Relaxed surfaces of MnSnAu (F-43m)

Miller indices refer to the conventional cell with roughly a = 6.3 Å. A slab's termination, or an adsorbate's site, needn't be the most stable one. Unless it was free, the lattice is the bulk crystal's, which may come from another functional.

A (211) slab (8 Au, 8 Mn and 8 Sn atoms, net moment 34.5 μB), relaxed in r2SCAN with the first 9 atoms held:
24
Lattice="4.486 0 0 0 10.9883 0 0 0 24.6399" pbc="T T F"
Sn 2.243 1.831 11.025
Au 2.243 4.578 11.025
Mn 2.243 7.326 11.025
Au 0 0.916 12.32
Mn 0 3.663 12.32
Sn 0 9.157 12.32
Mn 2.243 0 13.615
Sn 2.243 5.494 13.615
Au 2.243 8.241 13.615
Sn 0 1.69 7.027
Au 0 4.35 7.322
Au 2.243 0.923 8.409
Mn 2.243 3.582 8.52
Sn 2.243 9.221 8.572
Mn 0 0.039 9.679
Sn 0 5.567 9.743
Au 0 8.278 9.73
Sn 0 1.807 15.047
Au 0 4.579 14.957
Mn 0 7.217 14.968
Mn 0 9.967 15.568
Mn 2.243 3.425 15.794
Au 2.243 0.495 16.115
Sn 2.243 8.61 16.485
